Relaxed structures from a DFT study of an ordered monolayer of the thiol C11H22S (R-SH → RS* + ½ H2, R = undec-10-enyl) on bare W(110)

They can include metastable forms, forms that only their symmetry keeps from distorting, and reference structures, such as a clean host or a free molecule. Many lattices were held, and may come from another functional. Learned potentials proposed many of the starting structures, and made any amorphous part.

A slab (11 C, 21 H, 1 S and 12 W atoms), relaxed in rev-vdW-DF2 with the first 6 atoms held:
45
Lattice="0.9126 5.1624 0 -3.6504 2.5812 0 0 0 42" pbc="T T F"
W -1.825 1.291 1
W -2.738 3.872 1
W 0 3.872 1
W 0 0 3.235
W -0.913 2.581 3.235
W -1.825 5.162 3.235
W -2.729 3.875 5.48
W 0.001 3.871 5.492
W -0.916 6.44 5.474
W -3.622 2.592 7.683
W -0.903 2.565 7.678
W -1.804 5.157 7.706
S -0.375 4.1 9.489
H -2.198 4.054 11.048
H -1.566 6.47 11.099
C -1.144 4.354 11.186
H -0.857 0.917 11.693
C -1.005 5.762 11.738
H -0.642 3.612 11.83
H -2.97 2.743 13.248
H -2.55 5.436 13.224
C -1.507 5.81 13.187
C -2.363 2.029 13.837
H -1.324 2.412 13.799
H -0.917 5.099 13.798
C -2.843 2.018 15.288
H 0.682 4.212 15.328
H 0.253 1.529 15.391
H -1.747 3.772 15.92
H -1.322 6.461 15.869
C -2.785 3.387 15.965
C -3.251 3.365 17.42
H 0.264 5.587 17.468
H -0.104 2.888 17.553
H -2.656 2.623 17.988
H -2.102 5.087 18.047
C -3.148 4.726 18.106
H -0.992 1.785 19.629
C 0.065 2.117 19.578
H -0.378 4.274 19.806
H -2.991 3.944 20.126
C 0.206 3.452 20.244
C -2.654 6.285 21.291
H -2.581 7.283 21.731
H -2.056 5.495 21.755

A slab (11 C, 21 H, 1 S and 12 W atoms), relaxed in rev-vdW-DF2 with the first 6 atoms held:
45
Lattice="0.9126 5.1624 0 -3.6504 2.5812 0 0 0 42" pbc="T T F"
W -1.825 1.291 1
W -2.738 3.872 1
W 0 3.872 1
W 0 0 3.235
W -0.913 2.581 3.235
W -1.825 5.162 3.235
W -1.82 1.288 5.484
W -2.736 3.871 5.492
W -0.002 3.862 5.473
W -3.636 2.575 7.687
W -0.889 2.586 7.678
W -1.8 5.173 7.692
S -3.196 4.117 9.53
H -1.699 1.728 10.594
C -0.684 1.787 11.02
H -0.504 2.803 11.411
H 0.534 4.881 11.486
C -0.435 0.681 12.032
H -3.102 3.404 12.518
H -1.593 5.562 12.578
C -0.628 5.749 13.088
H -1.653 1.559 13.606
H -0.245 3.68 13.599
C -0.372 4.65 14.12
H -2.448 4.337 14.65
H 0.592 4.843 14.632
C -1.484 4.527 15.162
H -1.141 2.454 15.685
H -1.608 5.499 15.679
C -1.237 3.431 16.199
H -0.261 3.606 16.694
H -3.317 3.222 16.771
C -2.332 3.349 17.262
H -2.387 4.315 17.801
H -1.247 6.407 17.773
C -2.119 2.228 18.28
H -1.101 2.31 18.705
H 0.39 4.769 19.018
C -3.145 2.276 19.42
H -3.08 3.284 19.878
C -2.018 6.41 20.49
H -0.387 3.249 20.788
H -0.981 6.264 20.823
C -2.989 5.703 21.077
H -2.779 4.994 21.882

A slab (11 C, 21 H, 1 S and 12 W atoms), relaxed in rev-vdW-DF2 with the first 6 atoms held:
45
Lattice="0.9126 5.1624 0 -3.6504 2.5812 0 0 0 42" pbc="T T F"
W -1.825 1.291 1
W -2.738 3.872 1
W 0 3.872 1
W 0 0 3.235
W -0.913 2.581 3.235
W -1.825 5.162 3.235
W -1.824 1.294 5.462
W -2.74 3.871 5.495
W 0 3.877 5.501
W 0.906 5.163 7.625
W -0.917 2.583 7.712
W -1.85 5.166 7.717
S -1.393 3.829 9.776
H -0.118 0.65 9.9
C -2.953 3.348 10.66
H -1.397 6.471 10.926
H -3.248 4.234 11.252
C -2.805 2.102 11.517
H 0.738 4.304 11.723
H -1.036 2.646 12.667
C -2.078 2.313 12.846
H -0.649 5.394 13.133
H -2.566 3.132 13.409
C -1.17 6.199 13.687
H -2.218 5.853 13.798
H -0.408 1.506 14.987
C -1.464 1.18 15.076
H -0.089 4.243 15.321
H -1.984 1.986 15.632
H -1.68 4.711 15.927
C -0.623 5.041 15.875
H -3.562 2.866 17.255
C -0.063 5.136 17.293
H 0.368 3.024 17.516
H -0.591 5.935 17.849
H -1.242 3.497 18.069
C -0.182 3.818 18.058
C 0.329 3.898 19.505
H -2.255 6.785 19.491
H -2.899 4.327 19.803
H -0.22 4.688 20.049
C 0.19 2.591 20.226
C -0.577 2.386 21.3
H -1.156 3.199 21.749
H -0.653 1.404 21.774

A slab (22 C, 42 H, 2 S and 28 W atoms), relaxed in rev-vdW-DF2 with the first 14 atoms held:
94
Lattice="4.563 10.3248 0 -3.6504 2.5812 0 0 0 42" pbc="T T F"
W -1.825 1.291 1
W -2.738 3.872 1
W 0 3.872 1
W -0.913 6.453 1
W 1.825 6.453 1
W 0.913 9.034 1
W 3.65 9.034 1
W 0 0 3.235
W -0.913 2.581 3.235
W -1.825 5.162 3.235
W 0.913 5.162 3.235
W 0 7.744 3.235
W 2.738 7.744 3.235
W 1.825 10.325 3.235
W -0.903 6.442 5.441
W -1.818 1.295 5.477
W -2.739 3.868 5.488
W 0.003 3.877 5.495
W 1.825 6.448 5.507
W 0.911 9.035 5.494
W 3.646 9.025 5.487
W 0.902 5.17 7.65
W -0.899 2.582 7.68
W -1.786 5.167 7.692
W -0.004 7.698 7.697
W 2.752 7.73 7.719
W 1.847 10.331 7.687
W 0.926 12.895 7.697
S 0.495 1.63 9.503
S 0.524 9.266 9.484
H -0.466 4.362 10.632
H -1.296 2.059 11.084
C -0.214 2.273 11.13
H 3.167 9.077 11.097
H 1.159 3.94 11.179
H 2.488 6.684 11.208
C -0.095 9.542 11.24
C 0.084 3.744 11.365
H 1.191 11.252 11.487
C 0.14 10.969 11.699
H 0.247 1.638 11.902
H 0.453 8.808 11.856
H -0.706 6.244 12.423
C -0.289 4.148 12.795
H 0.964 5.91 12.896
H -1.35 3.884 12.986
C -0.087 5.631 13.106
H 3.037 10.671 13.067
C 3.499 8.565 13.193
H -3.479 2.576 13.417
H 2.459 8.249 13.408
H 0.3 3.544 13.512
C 3.698 10.007 13.656
H 0.501 10.471 13.781
H -0.989 8.036 14.287
C -0.425 5.962 14.561
H 0.718 7.797 14.676
H -1.456 5.62 14.781
H -1.63 2.005 14.934
C -0.303 7.442 14.921
C 3.442 10.238 15.144
H 0.232 5.37 15.228
H 0.08 1.706 15.262
H 2.416 9.908 15.398
C -0.944 1.379 15.539
H 4.122 9.604 15.746
H 2.471 7.212 16.163
C -0.593 7.72 16.395
H 0.535 9.569 16.521
H 2.039 4.781 16.644
H -1.679 3.756 16.768
C -0.477 9.196 16.775
C -1.176 1.665 17.022
H 0.094 7.121 17.024
H 0.036 3.46 17.07
H 2.365 11.675 17.31
C -0.981 3.141 17.369
H -0.485 1.047 17.627
H 2.296 8.988 18.056
C 2.897 6.869 18.263
H 1.891 6.469 18.5
H -1.708 5.587 18.622
C 2.955 8.321 18.63
C -1.189 3.45 18.859
H -0.037 8.88 18.883
H -2.205 3.111 19.144
C -1.04 4.908 19.172
H -0.479 2.862 19.469
C 3.739 8.848 19.575
H 3.723 9.918 19.799
C -0.163 5.427 20.036
H -0.104 6.503 20.218
H 0.764 10.807 20.17
H 0.522 4.79 20.604

A slab (22 C, 42 H, 2 S and 28 W atoms), relaxed in rev-vdW-DF2 with the first 14 atoms held:
94
Lattice="0 7.7436 0 -6.3882 2.5812 0 0 0 42" pbc="T T F"
W -1.825 1.291 1
W -5.476 3.872 1
W -2.738 3.872 1
W 0 3.872 1
W -3.65 6.453 1
W -0.913 6.453 1
W -4.563 9.034 1
W 0 0 3.235
W -3.65 2.581 3.235
W -0.913 2.581 3.235
W -4.563 5.162 3.235
W -1.825 5.162 3.235
W -5.476 7.744 3.235
W -2.738 7.744 3.235
W -1.808 1.288 5.516
W -5.466 3.868 5.486
W -2.746 3.851 5.474
W 0 3.871 5.488
W -3.641 6.472 5.464
W -0.922 6.451 5.476
W -4.58 9.039 5.515
W -3.583 2.53 7.74
W -0.939 2.628 7.684
W -1.798 5.133 7.652
W -4.586 5.2 7.652
W -5.453 7.702 7.675
W -2.789 7.765 7.715
W -0.006 7.735 7.795
S -4.917 3.635 9.431
S -1.51 6.683 9.475
H -0.995 1.612 10.87
H -4.105 6.772 10.86
H -6.38 5.619 11.129
C -5.304 3.751 11.241
H -3.344 8.324 11.194
C -1.996 6.646 11.286
C -0.163 2.005 11.486
H -1.97 5.574 11.545
C -3.363 7.266 11.517
H -5.42 2.707 11.579
H -4.403 4.183 11.711
H -1.198 7.163 11.841
H -2.676 2.286 12.623
H -5.91 7.443 12.642
H -1.792 3.783 12.94
C -0.56 2.001 12.966
C -3.788 7.159 12.984
H -5.021 8.93 12.987
H -0.647 0.955 13.318
C -1.877 2.724 13.251
H -3.873 6.091 13.266
C -5.111 7.867 13.281
H -6.139 5.032 13.571
H -2.999 7.581 13.635
H -4.403 2.947 14.423
H -1.249 5.532 14.45
C -2.279 2.65 14.725
H -3.503 4.433 14.753
H -0.327 7.006 14.772
C -5.518 7.787 14.752
H -2.367 1.587 15.022
C -3.59 3.368 15.046
H -5.619 6.725 15.048
C -0.43 5.944 15.071
H -1.468 3.071 15.35
H -4.702 8.197 15.378
H -6.103 3.616 16.207
H -2.94 6.212 16.232
C -3.985 3.284 16.521
C -0.823 5.872 16.547
H -5.187 5.087 16.552
H -2.019 7.681 16.573
H -4.082 2.222 16.821
C -5.287 4.022 16.836
H -0.924 4.813 16.854
C -2.122 6.616 16.86
H -3.167 3.695 17.143
H -0.002 6.285 17.164
H -1.473 1.677 18.002
H -4.694 6.866 18.021
C -5.694 3.929 18.314
C -2.53 6.528 18.338
C -0.618 2.014 18.604
H -5.762 2.856 18.584
H -2.6 5.456 18.609
C -3.84 7.197 18.629
H -4.904 4.361 18.955
H -1.738 6.958 18.979
C -0.815 2.962 19.525
C -4.038 8.135 19.56
H -1.804 3.395 19.695
H -5.027 8.568 19.732
H -6.385 5.916 20.148
H -3.221 8.499 20.189

A slab (22 C, 42 H, 2 S and 28 W atoms), relaxed in rev-vdW-DF2 with the first 14 atoms held:
94
Lattice="-9.1259 2.5812 0 -0.9126 -5.1624 0 0 0 42" pbc="T T F"
W -2.738 -3.872 1
W -9.126 -1.291 1
W -6.388 -1.291 1
W -3.65 -1.291 1
W -0.913 -1.291 1
W -7.301 1.291 1
W -4.563 1.291 1
W -7.301 -2.581 3.235
W -4.563 -2.581 3.235
W -1.825 -2.581 3.235
W -8.213 0 3.235
W -5.476 0 3.235
W -2.738 0 3.235
W 0 0 3.235
W -5.47 -3.855 5.478
W -2.741 -3.866 5.497
W -9.126 -1.288 5.499
W -6.388 -1.297 5.487
W -3.654 -1.284 5.492
W -0.916 -1.277 5.474
W -7.313 1.276 5.475
W -7.338 -2.604 7.704
W -4.579 -2.579 7.692
W -1.843 -2.572 7.7
W -8.247 0.035 7.653
W -5.473 0.02 7.681
W -2.756 -0.005 7.702
W -9.1 2.567 7.688
S -2.209 -4.158 9.529
S -6.041 -1.515 9.47
H -8.577 1.479 10.738
H -4.819 -3.926 10.794
H -9.438 -1.187 10.922
H -4.267 -1.468 11.049
C -1.234 -4.338 11.13
C -5.296 -1.854 11.15
C -9.149 1.978 11.545
C -5.312 -3.312 11.571
H -5.441 1.483 11.648
H -0.966 -1.173 11.659
H -1.827 -3.804 11.893
H -5.852 -1.211 11.853
H -2.921 -0.299 12.583
H -7.493 -0.013 12.586
H -8.311 -2.658 12.701
H -3.593 -2.959 12.828
C -4.578 -3.457 12.91
C -8.349 1.956 12.852
C -3.453 0.267 13.373
C -8.042 0.55 13.367
H -4.43 -0.234 13.506
H -8.989 -0.002 13.527
H -8.899 2.514 13.635
H -5.125 -2.901 13.695
H -1.846 -1.788 14.377
H -6.375 -1.412 14.465
H -6.282 1.103 14.501
H -2.609 -4.44 14.55
C -2.661 0.193 14.676
C -7.234 0.562 14.666
C -2.399 -1.231 15.16
C -6.935 -0.829 15.222
H -3.363 -1.761 15.285
H -7.885 -1.378 15.377
H -7.784 1.148 15.429
H -3.204 0.748 15.466
H -0.749 -3.245 16.198
H -5.219 -2.749 16.367
H -0.661 -0.735 16.352
H -5.198 -0.245 16.374
C -1.617 -1.281 16.47
C -6.145 -0.797 16.529
C -1.335 -2.698 16.963
H -2.286 -3.252 17.072
C -5.833 -2.182 17.094
H -6.768 -2.761 17.215
H -2.177 -0.729 17.251
H -6.708 -0.215 17.284
H -8.756 -2.115 18.047
H -8.784 0.468 18.179
C -0.58 -2.717 18.298
H -4.18 -1.518 18.309
H -4.089 -4.083 18.354
C -5.102 -2.119 18.443
C -9.34 -1.513 18.758
C -4.745 -3.469 18.987
H -1.182 -2.21 19.074
H -5.725 -1.573 19.174
C -9.668 -2.044 19.938
C -4.257 1.197 20.151
H -8.452 2.107 20.217
H -3.967 0.201 20.492
H -1.128 -4.063 20.672
H -5.824 -3.386 20.811

A slab (11 C, 21 H, 1 S and 16 W atoms), relaxed in rev-vdW-DF2 with the first 8 atoms held:
49
Lattice="-5.4756 0 0 -0.9126 -5.1624 0 0 0 42" pbc="T T F"
W -5.476 -3.872 1
W -2.738 -3.872 1
W -3.65 -1.291 1
W -0.913 -1.291 1
W -4.563 -2.581 3.235
W -1.825 -2.581 3.235
W -2.738 0 3.235
W 0 0 3.235
W -2.755 -3.89 5.475
W -5.472 -3.849 5.474
W -3.652 -1.293 5.506
W -0.912 -1.292 5.484
W -6.379 -5.141 7.674
W -3.685 -5.129 7.684
W -4.521 -2.612 7.73
W -1.874 -2.591 7.698
S -0.56 -1.542 9.412
H -2.883 -0.473 10.575
H -2.568 -4.524 11.198
C -1.067 -1.439 11.207
H -1.458 -2.443 11.438
C -2.116 -0.353 11.37
H -5.627 -1.255 11.791
H -5.446 -4.44 12.063
C -2.807 -0.399 12.734
H -3.311 -1.379 12.848
C -4.744 -4.441 12.92
H -4.228 -3.461 12.881
H -2.057 -0.352 13.546
H -1.794 -3.452 13.617
C -5.519 -4.566 14.232
H -5.12 -0.386 14.255
H -0.565 -2.474 14.422
C -1.071 -3.459 14.456
H -4.809 -4.585 15.081
H -3.584 -2.476 15.187
H -2.343 -4.576 15.809
C -1.826 -3.596 15.778
C -2.847 -2.484 16.014
H -2.342 -1.501 15.979
H -1.102 -3.613 16.614
H -5.387 -1.486 16.758
H -4.067 -3.62 17.387
C -3.587 -2.621 17.352
C -4.629 -1.562 17.55
H -2.861 -2.593 18.185
C -4.693 -0.719 18.584
H -0.919 -5.131 18.665
H -3.96 -0.756 19.395

A slab (11 C, 21 H, 1 S and 16 W atoms), relaxed in rev-vdW-DF2 with the first 8 atoms held:
49
Lattice="5.4756 0 0 -1.8252 5.1624 0 0 0 42" pbc="T T F"
W 0.913 1.291 1
W 3.65 1.291 1
W 0 3.872 1
W 2.738 3.872 1
W 0 0 3.235
W 2.738 0 3.235
W -0.913 2.581 3.235
W 1.825 2.581 3.235
W 0.911 1.288 5.505
W 3.65 1.291 5.49
W -0.013 3.877 5.464
W 2.737 3.875 5.504
W 1.797 2.608 7.637
W 2.712 0.008 7.72
W 4.554 2.604 7.716
W -1.781 5.132 7.694
S 4.094 0.944 9.521
H 2.398 3.353 10.507
H 0.457 0.028 10.846
C 4.861 0.164 11.068
C 2.333 4.022 11.389
H 1.254 4.206 11.556
H 4.74 0.921 11.861
H 2.276 1.328 12.1
H 4.014 3.116 12.404
C 2.944 3.324 12.605
C 2.226 2.022 12.961
H 1.148 2.232 13.117
H 2.925 4.004 13.479
H 0.327 4.498 13.731
H 3.875 1.149 14.061
C 2.794 1.349 14.21
C 2.087 0.046 14.579
H 1.005 0.245 14.717
H 2.737 2.051 15.063
H 0.209 2.526 15.381
H 1.901 4.353 15.705
C 0.819 4.553 15.842
C 0.106 3.253 16.209
H -0.981 3.442 16.312
H 2.577 0.102 16.687
H 0.082 0.522 17.077
H 1.714 2.456 17.419
C 0.621 2.622 17.512
C -0.059 1.321 17.818
H 0.475 3.328 18.349
C 4.645 1.084 18.882
H 4.163 0.116 19.036
H 4.471 1.851 19.643

A slab (11 C, 21 H, 1 S and 16 W atoms), relaxed in rev-vdW-DF2 with the first 8 atoms held:
49
Lattice="3.6504 5.1624 0 -3.6504 2.5812 0 0 0 42" pbc="T T F"
W -1.825 1.291 1
W 0.913 1.291 1
W 0 3.872 1
W 2.738 3.872 1
W 0 0 3.235
W -0.913 2.581 3.235
W 1.825 2.581 3.235
W 0.913 5.162 3.235
W -1.823 1.295 5.498
W -2.727 3.867 5.459
W -0.005 3.868 5.499
W 2.735 3.874 5.497
W -0.933 2.59 7.645
W -3.623 2.578 7.704
W -1.813 5.136 7.707
W 0.916 5.157 7.687
S 2.293 4.214 9.521
H -1.903 1.817 10.539
H 0.454 4.865 10.991
C 1.549 4.914 11.114
C -1.589 1.156 11.371
H -0.482 1.156 11.36
H 1.856 4.204 11.902
H -1.872 3.811 12.157
C -2.095 1.725 12.699
H 0.448 6.9 12.702
C -1.567 3.133 12.98
H -0.46 3.116 12.965
H 1.853 6.215 13.528
H 1.841 3.208 13.85
H 0.496 1.137 14.335
C -2.047 3.689 14.32
C -1.498 5.078 14.642
H -0.391 5.052 14.608
H -1.754 2.989 15.127
H 1.888 5.139 15.553
H 0.592 3.047 16.041
C 1.698 3.028 16.002
H -0.302 6.997 16.237
C 2.245 4.421 16.317
H -1.64 4.902 16.795
H -1.736 1.948 17.364
C 1.847 4.925 17.714
H 0.741 4.901 17.793
C -1.31 1.151 17.99
H 2.237 4.232 18.481
C -0.394 1.47 18.908
H -0.061 2.5 19.052
H 0.055 0.71 19.554
